Relaxed structures from a DFT study of N on Si's site at the stacking fault on (001) in TiSi2 (Fddd)

They can include metastable forms and reference structures, such as a clean host or a free molecule. Learned potentials proposed many of the starting structures, and made any amorphous part.

A guest at one site (NSi71Ti36), relaxed in r2SCAN:
108
Lattice="7.1151 4.1322 0 -7.1573 4.1322 0 -1.1788 -2.0661 25.6527" pbc="T T T"
Ti 3.594 2.159 0.924
Si 3.497 4.758 0.949
Si 1.167 0.695 1.015
Ti -1.196 2.058 1.019
Si -3.553 3.446 1.007
Si 1.204 3.467 1.042
Si -1.246 4.796 1.009
Ti 1.177 6.199 1.032
Si 6.059 3.474 1.064
Si -2.421 2.73 3.142
Si 2.349 2.726 3.133
Ti -4.786 4.123 3.138
Ti -0.029 4.124 3.142
Ti 4.729 4.13 3.13
Si -2.397 5.523 3.124
Si 0.019 1.383 3.159
Si 2.373 5.531 3.175
Si -0.054 6.854 3.173
Ti 0.004 -0.006 5.285
Si -2.36 1.379 5.277
Si 2.4 1.381 5.272
Si -4.797 2.736 5.28
Si -0.041 2.733 5.276
Si 4.719 2.737 5.267
Ti -2.4 4.13 5.269
Ti 2.36 4.125 5.279
Si -0.001 5.505 5.286
Si -1.232 0.669 7.415
Ti -3.578 2.059 7.399
Ti 1.18 2.059 7.394
Si -5.926 3.455 7.418
Si -1.169 3.453 7.411
Si 3.592 3.454 7.413
Si -3.628 4.797 7.413
Si 1.131 4.8 7.417
Ti -1.224 6.192 7.396
Si 1.154 0.688 9.554
Ti -1.198 2.063 9.565
Ti 3.56 2.062 9.564
Si -3.55 3.433 9.553
Si 1.207 3.432 9.554
Si 5.964 3.433 9.554
Si -1.247 4.819 9.554
Si 3.511 4.819 9.555
Ti 1.16 6.194 9.564
Si 0.017 1.328 11.708
Si -2.414 2.801 11.706
Si 2.344 2.799 11.706
Ti -4.778 4.128 11.682
Ti -0.02 4.128 11.683
Ti 4.738 4.129 11.682
Si -2.382 5.462 11.708
Si 2.375 5.46 11.707
Si -0.057 6.931 11.706
Si -1.217 0.739 13.859
Ti -3.582 2.071 13.884
Ti 1.175 2.072 13.884
Si -5.946 3.4 13.86
Si -1.188 3.4 13.862
Si 3.57 3.4 13.86
Si -3.621 4.871 13.859
Si 1.138 4.872 13.859
Ti -1.224 6.203 13.886
Ti -0.005 0.003 16.005
Si -2.357 1.375 16.009
Si 2.403 1.382 16.009
Si -4.809 2.769 16.01
Si -0.053 2.767 16.015
Si 4.703 2.765 16.013
Ti -2.404 4.138 16.002
Ti 2.352 4.138 16.001
Si 0.004 5.511 16.015
Si -4.739 1.406 18.145
Si -2.424 2.738 18.14
Ti -2.384 0.008 18.171
Si 0.031 1.398 18.159
Si -7.195 2.743 18.158
Si 2.316 2.747 18.153
Ti -4.785 4.144 18.164
Ti -0.02 4.135 18.18
Si -2.371 5.528 18.15
Si -3.563 3.437 20.248
Si -1.157 -0.667 20.293
Si -3.615 0.696 20.269
Si 1.156 0.699 20.309
Ti -5.962 2.081 20.299
Ti -1.206 2.062 20.294
Ti 3.553 2.078 20.271
Si 1.193 3.447 20.326
Si -1.235 4.821 20.301
Si -3.586 4.729 22.293
Si -1.221 0.658 22.426
Ti -3.573 2.072 22.407
Si -5.921 3.49 22.434
Si -1.182 3.463 22.425
Si 3.619 3.527 22.389
Si 1.115 4.823 22.423
Ti -1.276 6.201 22.444
Ti 1.261 2.067 22.533
Si -2.381 1.356 24.544
Si -4.828 2.698 24.542
Ti -2.48 4.134 24.544
Ti 2.297 4.094 24.531
Ti 0.017 0.026 24.554
Si 4.401 2.583 24.565
Si -0.129 2.757 24.561
Si -0.047 5.554 24.555
N 2.631 1.841 24.893
